Relaxed structures from a DFT study of Al substituting for Ti at the coincidence interface of C54 TiSi2(001) with Ru(0001)

They can include metastable forms and reference structures, such as a clean host or a free molecule. Learned potentials proposed many of the starting structures, and made any amorphous part.

A slab (AlRu48Si56Ti27), relaxed in r2SCAN with the first 24 atoms held:
132
Lattice="9.5153 0 0 4.7153 8.2648 0 0 0 34.15" pbc="T T F"
Ru 4.803 2.753 12.722
Ru 9.56 2.753 12.722
Ru 7.16 6.886 12.722
Ru 11.917 6.886 12.722
Ru 0.071 0.02 12.765
Ru 4.828 0.02 12.765
Ru 2.451 1.391 12.802
Ru 7.209 1.391 12.802
Ru 2.429 4.152 12.765
Ru 7.186 4.152 12.765
Ru 4.808 5.523 12.802
Ru 9.566 5.523 12.802
Si 1.7 2.829 14.694
Si 6.458 2.829 14.694
Si 4.114 4.127 14.698
Si 8.872 4.127 14.698
Si 4.057 6.962 14.694
Si 8.815 6.962 14.694
Si 6.471 8.259 14.698
Si 11.229 8.259 14.698
Ti 4.128 1.396 14.869
Ti 8.885 1.396 14.869
Ti 6.485 5.529 14.869
Ti 11.243 5.529 14.869
Ru 1.663 0.004 6.504
Ru 6.421 0.004 6.504
Ru 4.032 1.383 6.506
Ru 8.79 1.383 6.506
Ru 1.649 2.764 6.504
Ru 6.407 2.764 6.504
Ru 4.021 4.136 6.504
Ru 8.778 4.136 6.504
Ru 6.39 5.515 6.506
Ru 11.147 5.515 6.506
Ru 4.007 6.897 6.504
Ru 8.765 6.897 6.504
Ru 0.073 0.011 8.526
Ru 4.831 0.011 8.525
Ru 2.446 1.387 8.525
Ru 7.203 1.387 8.524
Ru 4.816 2.761 8.523
Ru 9.574 2.761 8.522
Ru 2.431 4.144 8.525
Ru 7.188 4.144 8.525
Ru 4.803 5.519 8.525
Ru 9.561 5.519 8.524
Ru 7.174 6.894 8.523
Ru 11.932 6.894 8.523
Ru 1.664 0.004 10.62
Ru 6.421 0.004 10.619
Ru 4.026 1.385 10.639
Ru 8.784 1.385 10.639
Ru 1.638 2.765 10.62
Ru 6.397 2.765 10.619
Ru 4.021 4.136 10.619
Ru 8.779 4.136 10.619
Ru 6.384 5.517 10.639
Ru 11.142 5.517 10.639
Ru 3.996 6.897 10.62
Ru 8.754 6.897 10.619
Si 0.667 0.798 16.949
Si 5.425 0.795 16.944
Ti 5.36 3.551 16.91
Ti 10.117 3.551 16.919
Si 3.025 4.93 16.945
Si 7.782 4.932 16.947
Ti 7.717 7.683 16.919
Ti 12.475 7.684 16.912
Si 2.936 2.163 16.959
Si 7.693 2.165 16.957
Si 5.293 6.301 16.955
Si 10.051 6.297 16.962
Si 3.044 0.812 19.087
Si 7.808 0.81 19.07
Si 10.095 2.148 19.079
Si 5.332 2.15 19.06
Ti 2.989 3.547 19.083
Ti 7.754 3.547 19.084
Si 5.409 4.945 19.067
Si 10.161 4.947 19.085
Si 7.696 6.284 19.08
Si 12.448 6.285 19.062
Ti 5.351 7.676 19.091
Ti 10.106 7.682 19.091
Si 4.165 0.092 21.225
Si 8.921 0.092 21.204
Ti 1.811 1.481 21.233
Ti 6.563 1.48 21.195
Si 4.233 2.877 21.202
Si 8.971 2.873 21.218
Si 6.505 4.212 21.203
Si 11.282 4.216 21.217
Ti 4.171 5.611 21.194
Ti 8.923 5.609 21.233
Si 6.572 6.996 21.225
Si 11.331 6.997 21.203
Si 6.545 0.08 23.311
Ti 8.944 1.465 23.348
Si 6.702 2.867 23.289
Si 4.034 4.221 23.285
Ti 11.308 5.625 23.347
Si 4.192 7.008 23.312
Si 1.803 0.064 23.369
Ti 4.185 1.506 23.362
Si 1.817 2.894 23.367
Si 8.92 4.195 23.366
Ti 6.552 5.583 23.363
Si 8.933 7.024 23.369
Al 5.363 3.543 25.318
Si 5.415 0.759 25.444
Si 5.322 6.328 25.444
Si 0.666 0.779 25.509
Si 7.814 2.048 25.529
Si 2.88 2.132 25.498
Si 2.921 5.039 25.526
Si 7.855 4.954 25.499
Si 10.07 6.308 25.507
Ti 12.483 7.676 25.452
Ti 10.125 3.543 25.556
Ti 7.726 7.676 25.573
Si 5.309 2.329 27.606
Ti 7.825 3.442 27.602
Ti 2.927 3.646 27.597
Si 5.445 4.754 27.607
Ti 5.394 7.532 27.61
Ti 10.056 7.816 27.61
Si 7.88 0.632 27.74
Si 3.039 1.014 27.673
Si 10.147 1.938 27.658
Si 10.111 5.147 27.656
Si 7.703 6.075 27.673
Si 12.368 6.454 27.741
